Relaxed structures: Fm-3m YB12(110) on F-43m ZnS(110)

1 cell of YB12(110) on 2 of ZnS(110), with [1-10] along [001]; the film is strained by +1.4% and +1.4% in the plane and −0.2% along its normal. The learned potential PET-MAD placed the film on the substrate, for up to three pairs of terminations. DFT then relaxed up to 6 Å on each side of the interface, with the rest of the substrate held and the rest of the film rigid, and the same atoms of each slab alone.

The interface (48 B, 20 S, 4 Y and 20 Zn atoms), relaxed in r2SCAN+rVV10:
92
Lattice="0 5.3705 0 -7.595 0 0 0 0 43.2" pbc="T T F"
S -3.799 4.121 7.559
S -0.002 4.121 7.559
Zn -5.699 3.067 8.124
Zn -1.902 3.067 8.124
Zn -7.593 5.366 9.499
Zn -3.796 5.366 9.499
S -5.695 1.343 9.601
S -1.898 1.343 9.601
Zn -5.695 2.696 11.507
Zn -1.898 2.696 11.507
S -7.594 4.047 11.458
S -3.796 4.047 11.458
Zn -3.798 0 13.378
Zn 0 0 13.378
S -5.696 1.343 13.378
S -1.899 1.343 13.378
Zn -5.696 2.685 15.277
Zn -1.899 2.685 15.277
S -3.798 4.028 15.277
S 0 4.028 15.277
Zn -3.798 0 17.175
Zn 0 0 17.175
S -5.696 1.343 17.175
S -1.899 1.343 17.175
Zn -5.696 2.685 19.074
Zn -1.899 2.685 19.074
S -3.798 4.028 19.074
S 0 4.028 19.074
S -1.897 1.309 20.92
S -5.694 1.352 21.003
Zn -7.569 5.367 20.983
Zn -3.82 5.367 20.983
Zn -1.895 2.849 22.646
Zn -5.693 2.602 22.944
S -7.532 4.029 22.884
S -3.854 4.029 22.885
S -1.892 1.493 24.433
Zn -3.428 5.218 24.884
Zn -0.356 5.218 24.884
S -5.689 1.032 25.023
B -1.891 1.865 26.343
Y -5.689 3.668 26.322
B -1.891 0.061 26.589
B -3.34 4.548 26.937
B -0.443 4.548 26.938
B -5.689 1.158 27.003
B -3.188 2.826 27.044
B -0.594 2.827 27.044
B -6.805 0.111 27.838
B -4.572 0.111 27.838
B -1.891 4.009 27.823
B -6.95 1.987 27.892
B -4.427 1.987 27.892
Y -1.892 1.141 28.806
B -5.689 2.875 28.874
B -5.688 4.599 28.884
B -1.891 3.923 29.556
B -6.967 0.206 29.655
B -4.41 0.207 29.654
B -7.011 2 29.66
B -4.367 2.001 29.66
B -3.124 2.91 30.475
B -0.66 2.909 30.473
B -3.186 4.732 30.471
B -0.595 4.731 30.472
B -5.688 1.137 30.552
B -1.889 0.218 31.393
B -1.893 1.972 31.391
Y -5.689 3.781 31.392
B -3.238 4.691 32.245
B -0.545 4.691 32.246
B -5.689 1.163 32.282
B -3.147 2.884 32.279
B -0.634 2.884 32.276
B -1.892 3.931 33.049
B -6.929 0.169 33.139
B -4.447 0.17 33.138
B -7.043 1.969 33.139
B -4.331 1.967 33.142
Y -1.89 1.097 33.953
B -5.687 4.561 34.021
B -5.689 2.808 34.154
B -1.892 4.068 34.782
B -7.182 2.017 34.959
B -4.19 2.024 34.967
B -6.739 0.136 35.061
B -4.64 0.135 35.059
B -5.685 1.532 35.473
B -3.438 4.419 35.476
B -0.346 4.42 35.489
B -2.779 2.873 35.649
B -0.995 2.876 35.651

The strained slab of Fm-3m YB12(110) alone (48 B and 4 Y atoms), relaxed in r2SCAN+rVV10:
52
Lattice="0 5.3705 0 -7.595 0 0 0 0 22.4" pbc="T T F"
Y -5.693 3.675 6.398
B -1.936 1.716 6.64
B -1.874 0.056 6.731
B -0.467 4.542 7.125
B -3.317 4.553 7.143
B -5.687 1.317 7.182
B -3.066 2.873 7.207
B -0.72 2.863 7.251
B -6.742 0.119 7.932
B -4.632 0.123 7.936
B -1.889 4.032 8.05
B -7.044 1.94 8.093
B -4.333 1.946 8.085
B -5.689 2.84 8.937
B -5.687 4.581 9.013
Y -1.889 1.117 9.095
B -6.958 0.211 9.806
B -4.417 0.209 9.812
B -1.891 3.9 9.798
B -7.007 2.008 9.867
B -4.364 2.009 9.857
B -5.685 1.167 10.749
B -3.143 2.919 10.694
B -0.637 2.919 10.695
B -3.198 4.727 10.681
B -0.582 4.728 10.678
B -1.887 0.223 11.611
B -1.891 1.977 11.608
Y -5.688 3.786 11.609
B -5.687 1.168 12.5
B -3.146 2.889 12.496
B -0.633 2.889 12.493
B -3.236 4.696 12.462
B -0.543 4.696 12.464
B -1.891 3.936 13.266
B -6.927 0.174 13.357
B -4.446 0.175 13.355
B -7.041 1.974 13.357
B -4.329 1.972 13.36
Y -1.888 1.102 14.17
B -5.686 4.566 14.238
B -5.688 2.813 14.372
B -1.89 4.073 14.999
B -7.18 2.022 15.177
B -4.189 2.029 15.185
B -6.737 0.141 15.279
B -4.638 0.14 15.276
B -5.684 1.537 15.69
B -3.437 4.424 15.694
B -0.344 4.425 15.707
B -2.778 2.878 15.866
B -0.993 2.881 15.869

The interface (48 B, 20 S, 4 Y and 20 Zn atoms), relaxed in r2SCAN+rVV10:
92
Lattice="0 5.3705 0 -7.595 0 0 0 0 43.2" pbc="T T F"
S -3.799 4.121 7.45
S -0.002 4.121 7.45
Zn -5.699 3.067 8.015
Zn -1.902 3.067 8.015
Zn -7.593 5.366 9.39
Zn -3.796 5.366 9.39
S -5.695 1.343 9.491
S -1.898 1.343 9.491
S -7.594 4.047 11.348
S -3.796 4.047 11.348
Zn -5.695 2.696 11.398
Zn -1.898 2.696 11.398
Zn -3.798 0 13.268
Zn 0 0 13.268
S -5.696 1.343 13.268
S -1.899 1.343 13.268
Zn -5.696 2.685 15.167
Zn -1.899 2.685 15.167
S -3.798 4.028 15.167
S 0 4.028 15.167
Zn -3.798 0 17.066
Zn 0 0 17.066
S -5.696 1.343 17.066
S -1.899 1.343 17.066
Zn -5.696 2.685 18.965
Zn -1.899 2.685 18.965
S -3.798 4.028 18.965
S 0 4.028 18.965
Zn -3.792 0.022 20.841
Zn -0.004 0.021 20.841
S -5.695 1.346 20.861
S -1.898 1.359 20.888
Zn -5.695 2.706 22.75
S -7.591 4.027 22.712
S -3.798 4.027 22.711
Zn -1.898 2.715 22.796
S -5.692 1.337 24.614
Zn -7.55 5.232 24.653
Zn -3.837 5.231 24.653
S -1.894 1.514 24.846
B -5.691 2.001 26.442
B -2.966 0.684 26.524
B -0.82 0.683 26.528
B -3.273 4.371 26.495
B -0.514 4.37 26.495
B -6.868 3.359 27.079
B -4.513 3.359 27.08
B -7.142 1.593 27.282
B -4.239 1.592 27.28
B -1.894 4.974 27.353
B -5.691 0.716 27.871
B -5.691 4.334 27.964
Y -1.894 2.552 28.137
B -6.955 1.561 29.019
B -4.425 1.563 29.017
B -6.891 3.378 28.97
B -4.491 3.379 28.971
B -1.894 5.08 29.062
B -3.214 0.66 29.875
B -0.572 0.659 29.876
B -5.691 2.421 29.908
B -3.255 4.238 29.853
B -0.532 4.237 29.852
B -1.893 3.371 30.645
B -1.893 1.579 30.672
Y -5.69 5.157 30.735
B -3.164 0.689 31.647
B -0.623 0.69 31.649
B -5.69 2.473 31.627
B -3.168 4.259 31.646
B -0.618 4.26 31.644
B -7.01 1.581 32.486
B -4.37 1.581 32.484
B -7.006 3.372 32.484
B -4.373 3.371 32.486
B -1.894 5.151 32.541
B -5.69 0.665 33.267
Y -1.893 2.472 33.252
B -5.692 4.293 33.271
B -6.897 1.556 34.3
B -4.482 1.557 34.297
B -6.888 3.4 34.304
B -4.495 3.403 34.304
B -1.89 5.143 34.295
B -5.69 2.469 35.136
B -3.259 0.659 35.152
B -0.523 0.656 35.161
B -3.269 4.305 35.154
B -0.515 4.302 35.16
B -1.891 1.549 35.616
B -1.896 3.419 35.604
Y -5.694 5.17 35.82

The strained slab of Fm-3m YB12(110) alone (48 B and 4 Y atoms), relaxed in r2SCAN+rVV10:
52
Lattice="0 5.3705 0 -7.595 0 0 0 0 22.4" pbc="T T F"
B -2.787 0.653 6.513
B -0.998 0.654 6.513
B -3.34 4.464 6.639
B -0.444 4.465 6.64
B -5.69 2.076 6.761
B -6.876 3.367 7.131
B -4.503 3.368 7.131
B -7.204 1.524 7.212
B -4.176 1.523 7.21
B -1.893 4.842 7.463
B -5.69 0.698 7.881
B -5.689 4.333 8.016
Y -1.892 2.473 8.152
B -7.003 1.575 9.022
B -4.376 1.575 9.02
B -6.857 3.394 9.044
B -4.523 3.394 9.045
B -1.892 4.925 9.157
B -3.169 0.659 9.901
B -0.615 0.658 9.902
B -5.69 2.362 9.926
B -3.294 4.239 9.937
B -0.491 4.239 9.936
B -1.892 1.584 10.721
B -1.893 3.386 10.67
Y -5.69 5.162 10.777
B -3.163 0.667 11.701
B -0.622 0.668 11.703
B -5.689 2.451 11.681
B -3.167 4.237 11.7
B -0.618 4.238 11.698
B -7.009 1.56 12.54
B -4.37 1.559 12.538
B -4.373 3.349 12.54
B -7.006 3.35 12.538
B -1.893 5.129 12.595
B -5.689 0.643 13.321
Y -1.893 2.45 13.306
B -5.692 4.271 13.325
B -1.889 5.121 14.349
B -6.896 1.534 14.354
B -4.481 1.535 14.35
B -6.887 3.378 14.358
B -4.494 3.381 14.358
B -3.258 0.637 15.206
B -0.522 0.634 15.215
B -5.69 2.447 15.19
B -3.268 4.283 15.208
B -0.514 4.28 15.214
B -1.891 1.527 15.67
B -1.895 3.397 15.658
Y -5.694 5.148 15.874

The interface (48 B, 20 S, 4 Y and 20 Zn atoms), relaxed in r2SCAN+rVV10:
92
Lattice="0 5.3705 0 -7.595 0 0 0 0 43.2" pbc="T T F"
S -3.799 4.121 6.964
S -0.002 4.121 6.964
Zn -5.699 3.067 7.53
Zn -1.902 3.067 7.53
Zn -7.593 5.366 8.905
Zn -3.796 5.366 8.905
S -5.695 1.343 9.006
S -1.898 1.343 9.006
Zn -5.695 2.696 10.912
Zn -1.898 2.696 10.912
S -7.594 4.047 10.863
S -3.796 4.047 10.863
Zn -3.798 0 12.783
Zn 0 0 12.783
S -5.696 1.343 12.783
S -1.899 1.343 12.783
Zn -5.696 2.685 14.682
Zn -1.899 2.685 14.682
S -3.798 4.028 14.682
S 0 4.028 14.682
Zn -3.798 0 16.581
Zn 0 0 16.581
S -5.696 1.343 16.581
S -1.899 1.343 16.581
Zn -5.696 2.685 18.479
Zn -1.899 2.685 18.479
S -3.798 4.028 18.479
S 0 4.028 18.479
Zn -7.553 0.061 20.343
S -1.94 1.285 20.305
S -5.667 1.376 20.422
Zn -3.859 5.304 20.438
Zn -1.934 2.842 22.002
S -7.548 3.981 22.15
S -3.865 4.037 22.43
Zn -5.739 2.526 22.479
S -1.723 1.425 23.774
Zn -0.121 4.893 24.222
Zn -3.752 0.218 24.297
S -5.874 1.152 24.395
B -1.633 2.351 25.39
B -2.771 3.475 26.043
B -1.009 3.898 25.976
B -2.591 5.085 26.228
B -2.515 1.385 26.46
Y -7.562 0.867 26.883
B -3.889 4.284 27.014
B -3.852 2.475 27.055
B -5.149 1.669 27.812
B -0.232 3.65 27.798
B -5.076 5.251 27.888
B -2.619 0.026 27.994
B -2.594 1.756 28.13
B -6.475 2.599 28.61
B -6.379 4.415 28.714
B -1.358 2.684 28.823
B -1.413 4.489 28.803
B -3.909 0.863 28.901
B -0.076 1.728 29.622
Y -3.92 3.512 29.644
B -0.078 5.344 29.596
B -6.404 2.672 30.472
B -3.891 0.85 30.573
B -1.326 2.626 30.596
B -1.362 4.437 30.556
B -6.436 4.459 30.553
B -5.179 1.771 31.374
B -2.571 1.752 31.447
B -2.58 5.335 31.424
B -5.203 5.355 31.432
B -0.104 3.546 31.463
B -3.889 2.677 32.206
B -3.887 4.421 32.214
Y -0.097 0.86 32.274
B -5.109 1.737 33.135
B -0.079 3.526 33.205
B -5.079 5.28 33.214
B -2.69 5.341 33.227
B -2.712 1.822 33.259
B -6.324 2.626 33.932
B -3.901 0.872 34.141
B -1.488 2.739 34.093
B -6.309 4.359 34.067
B -1.451 4.449 34.058
B -0.144 0.012 34.718
B -0.13 1.869 34.657
Y -3.936 3.6 34.943
B -6.54 2.944 35.665
B -4.234 0.899 35.802
B -6.737 4.567 35.874
B -5.439 1.87 36.179
B -5.571 0.211 36.334

The strained slab of Fm-3m YB12(110) alone (48 B and 4 Y atoms), relaxed in r2SCAN+rVV10:
52
Lattice="0 5.3705 0 -7.595 0 0 0 0 24" pbc="T T F"
B -1.435 2.591 6.692
B -2.602 1.524 7.146
B -2.791 3.45 7.124
B -1.138 4.023 7.243
B -2.578 5.191 7.239
Y -0.111 0.859 8
B -3.899 4.346 7.99
B -3.91 2.452 8.06
B -5.243 1.682 8.796
B -0.274 3.756 8.922
B -5.115 5.26 8.864
B -2.536 1.626 8.989
B -2.737 5.257 9.088
B -6.54 2.583 9.652
B -6.391 4.405 9.733
B -3.953 0.925 9.848
B -1.341 2.568 9.775
B -1.554 4.366 9.938
B -0.116 1.668 10.642
Y -3.974 3.483 10.632
B -0.137 5.266 10.577
B -6.469 2.623 11.511
B -3.927 0.881 11.553
B -1.385 2.617 11.568
B -6.466 4.422 11.561
B -1.386 4.432 11.639
B -5.22 1.756 12.385
B -5.243 5.34 12.442
B -2.621 5.32 12.435
B -2.612 1.737 12.457
B -0.144 3.531 12.474
B -3.93 2.663 13.216
B -3.927 4.406 13.224
Y -0.137 0.846 13.285
B -5.15 1.722 14.145
B -0.119 3.511 14.215
B -5.12 5.265 14.225
B -2.731 5.326 14.238
B -2.753 1.807 14.27
B -6.364 2.611 14.942
B -1.528 2.724 15.103
B -6.35 4.344 15.078
B -1.491 4.435 15.069
B -3.941 0.857 15.151
B -0.17 1.854 15.667
B -0.185 5.367 15.729
Y -3.977 3.585 15.953
B -6.581 2.929 16.676
B -4.274 0.884 16.812
B -6.777 4.552 16.885
B -5.48 1.855 17.189
B -5.611 0.196 17.344
